Relaxed structures from a DFT study of Cu on Ru's site in Ru (P63/mmc)

They can include metastable forms and reference structures, such as a clean host or a free molecule. Learned potentials proposed many of the starting structures, and made any amorphous part.

A periodic cell (CuRu215), relaxed in r2SCAN:
216
Lattice="12.1703 -7.0265 0 0 -14.0531 0 0 0 -17.0541" pbc="T T T"
Ru 8.111 -17.175 -15.988
Ru 10.816 -17.173 -15.988
Ru 4.057 -14.834 -15.988
Ru 6.762 -14.833 -15.988
Ru 9.475 -14.85 -15.988
Cu 0 -12.492 -15.988
Ru 2.708 -12.491 -15.988
Ru 5.39 -12.492 -15.988
Ru 8.114 -12.492 -15.988
Ru 10.817 -12.492 -15.988
Ru 6.762 -10.151 -15.988
Ru 1.355 -10.147 -15.988
Ru 4.059 -10.148 -15.988
Ru 9.475 -10.133 -15.988
Ru 0 -7.807 -15.988
Ru 2.695 -7.823 -15.988
Ru 5.408 -7.806 -15.988
Ru 8.113 -7.808 -15.988
Ru 10.817 -7.811 -15.988
Ru 1.354 -5.465 -15.988
Ru 4.057 -5.465 -15.988
Ru 6.78 -5.465 -15.988
Ru 9.462 -5.464 -15.988
Ru 0 -3.126 -15.988
Ru 2.695 -3.107 -15.988
Ru 5.408 -3.124 -15.988
Ru 1.354 -0.784 -15.988
Ru 9.467 -17.958 -13.86
Ru 5.411 -15.616 -13.857
Ru 8.114 -15.615 -13.855
Ru 10.819 -15.613 -13.856
Ru 4.057 -13.274 -13.856
Ru 6.759 -13.27 -13.859
Ru 9.465 -13.276 -13.859
Ru 2.703 -10.931 -13.86
Ru 5.409 -10.93 -13.855
Ru 8.116 -10.929 -13.859
Ru 10.818 -10.93 -13.855
Ru 1.351 -8.587 -13.856
Ru 4.056 -8.588 -13.855
Ru 6.759 -8.589 -13.857
Ru 9.464 -8.588 -13.856
Ru 0 -6.244 -13.857
Ru 2.705 -6.249 -13.859
Ru 5.412 -6.244 -13.859
Ru 8.113 -6.247 -13.856
Ru 1.352 -3.903 -13.855
Ru 4.054 -3.902 -13.859
Ru 6.762 -3.904 -13.855
Ru 0 -1.56 -13.86
Ru 2.706 -1.561 -13.856
Ru 10.827 -20.294 -13.838
Ru 1.343 -13.267 -13.838
Ru 0 -10.941 -13.838
Ru 8.115 -17.177 -11.728
Ru 10.819 -17.174 -11.724
Ru 4.057 -14.834 -11.727
Ru 6.761 -14.833 -11.725
Ru 9.466 -14.834 -11.725
Ru 0 -12.492 -11.727
Ru 2.706 -12.494 -11.724
Ru 5.409 -12.492 -11.725
Ru 8.114 -12.492 -11.726
Ru 10.818 -12.492 -11.725
Ru 4.055 -10.15 -11.728
Ru 1.351 -10.147 -11.724
Ru 6.762 -10.15 -11.725
Ru 9.466 -10.149 -11.725
Ru 0 -7.807 -11.727
Ru 2.704 -7.807 -11.725
Ru 5.409 -7.807 -11.725
Ru 8.113 -7.807 -11.727
Ru 10.816 -7.807 -11.724
Ru 1.353 -5.465 -11.725
Ru 4.057 -5.465 -11.726
Ru 6.762 -5.465 -11.725
Ru 9.464 -5.467 -11.724
Ru 0 -3.121 -11.728
Ru 2.705 -3.123 -11.725
Ru 5.409 -3.123 -11.725
Ru 1.355 -0.781 -11.724
Ru 9.467 -17.957 -9.599
Ru 5.409 -15.615 -9.593
Ru 8.114 -15.615 -9.594
Ru 10.817 -15.615 -9.592
Ru 1.353 -13.273 -9.595
Ru 4.057 -13.272 -9.592
Ru 6.761 -13.273 -9.593
Ru 9.467 -13.272 -9.593
Ru 0 -10.93 -9.595
Ru 2.704 -10.931 -9.599
Ru 5.408 -10.93 -9.594
Ru 8.113 -10.93 -9.593
Ru 10.818 -10.929 -9.594
Ru 1.353 -8.588 -9.592
Ru 4.056 -8.589 -9.594
Ru 6.761 -8.588 -9.593
Ru 9.466 -8.589 -9.592
Ru 0 -6.246 -9.593
Ru 2.704 -6.245 -9.593
Ru 5.409 -6.247 -9.593
Ru 8.113 -6.245 -9.592
Ru 10.818 -6.246 -9.595
Ru 1.352 -3.903 -9.594
Ru 4.058 -3.903 -9.593
Ru 6.762 -3.904 -9.594
Ru 0 -1.561 -9.599
Ru 2.704 -1.562 -9.592
Ru 8.116 -17.177 -7.461
Ru 10.819 -17.177 -7.461
Ru 4.057 -14.834 -7.461
Ru 6.762 -14.835 -7.461
Ru 9.466 -14.834 -7.461
Ru 0 -12.492 -7.461
Ru 2.703 -12.492 -7.461
Ru 5.409 -12.492 -7.461
Ru 8.114 -12.492 -7.461
Ru 10.819 -12.491 -7.461
Ru 1.351 -10.15 -7.461
Ru 4.055 -10.151 -7.461
Ru 6.76 -10.149 -7.461
Ru 9.466 -10.149 -7.461
Ru 0 -7.807 -7.461
Ru 2.704 -7.808 -7.461
Ru 5.409 -7.808 -7.461
Ru 8.113 -7.808 -7.461
Ru 10.818 -7.806 -7.461
Ru 1.352 -5.464 -7.461
Ru 4.057 -5.465 -7.461
Ru 6.762 -5.465 -7.461
Ru 9.467 -5.466 -7.461
Ru 0 -3.12 -7.461
Ru 2.704 -3.123 -7.461
Ru 5.41 -3.123 -7.461
Ru 1.352 -0.779 -7.461
Ru 9.467 -17.957 -5.323
Ru 5.409 -15.615 -5.33
Ru 8.114 -15.615 -5.329
Ru 10.817 -15.615 -5.33
Ru 1.353 -13.273 -5.328
Ru 4.057 -13.272 -5.33
Ru 6.761 -13.273 -5.33
Ru 9.467 -13.272 -5.33
Ru 0 -10.93 -5.328
Ru 2.704 -10.931 -5.323
Ru 5.408 -10.93 -5.329
Ru 8.113 -10.93 -5.33
Ru 10.818 -10.929 -5.329
Ru 1.353 -8.588 -5.33
Ru 4.056 -8.589 -5.329
Ru 6.761 -8.588 -5.33
Ru 9.466 -8.589 -5.33
Ru 0 -6.246 -5.33
Ru 2.704 -6.245 -5.33
Ru 5.409 -6.247 -5.33
Ru 8.113 -6.245 -5.33
Ru 10.818 -6.246 -5.328
Ru 1.352 -3.903 -5.329
Ru 4.058 -3.903 -5.33
Ru 6.762 -3.904 -5.329
Ru 0 -1.561 -5.323
Ru 2.704 -1.562 -5.33
Ru 8.115 -17.177 -3.195
Ru 10.819 -17.174 -3.198
Ru 4.057 -14.834 -3.196
Ru 6.761 -14.833 -3.198
Ru 9.466 -14.834 -3.197
Ru 0 -12.492 -3.195
Ru 2.706 -12.494 -3.198
Ru 5.409 -12.492 -3.197
Ru 8.114 -12.492 -3.197
Ru 10.818 -12.492 -3.198
Ru 4.055 -10.15 -3.195
Ru 1.351 -10.147 -3.198
Ru 6.762 -10.15 -3.198
Ru 9.466 -10.149 -3.197
Ru 0 -7.807 -3.196
Ru 2.704 -7.807 -3.197
Ru 5.409 -7.807 -3.198
Ru 8.113 -7.807 -3.196
Ru 10.816 -7.807 -3.198
Ru 1.353 -5.465 -3.198
Ru 4.057 -5.465 -3.197
Ru 6.762 -5.465 -3.197
Ru 9.464 -5.467 -3.198
Ru 0 -3.121 -3.195
Ru 2.705 -3.123 -3.197
Ru 5.409 -3.123 -3.198
Ru 1.355 -0.781 -3.198
Ru 10.827 -20.294 -1.085
Ru 9.467 -17.958 -1.062
Ru 5.411 -15.616 -1.066
Ru 8.114 -15.615 -1.067
Ru 10.819 -15.613 -1.067
Ru 1.343 -13.267 -1.085
Ru 4.057 -13.274 -1.067
Ru 6.759 -13.27 -1.063
Ru 9.465 -13.276 -1.063
Ru 0 -10.941 -1.085
Ru 2.703 -10.931 -1.062
Ru 5.409 -10.93 -1.067
Ru 8.116 -10.929 -1.063
Ru 10.818 -10.93 -1.067
Ru 1.351 -8.587 -1.067
Ru 4.056 -8.588 -1.067
Ru 6.759 -8.589 -1.066
Ru 9.464 -8.588 -1.067
Ru 0 -6.244 -1.066
Ru 2.705 -6.249 -1.063
Ru 5.412 -6.244 -1.063
Ru 8.113 -6.247 -1.067
Ru 1.352 -3.903 -1.067
Ru 4.054 -3.902 -1.063
Ru 6.762 -3.904 -1.067
Ru 0 -1.56 -1.062
Ru 2.706 -1.561 -1.067
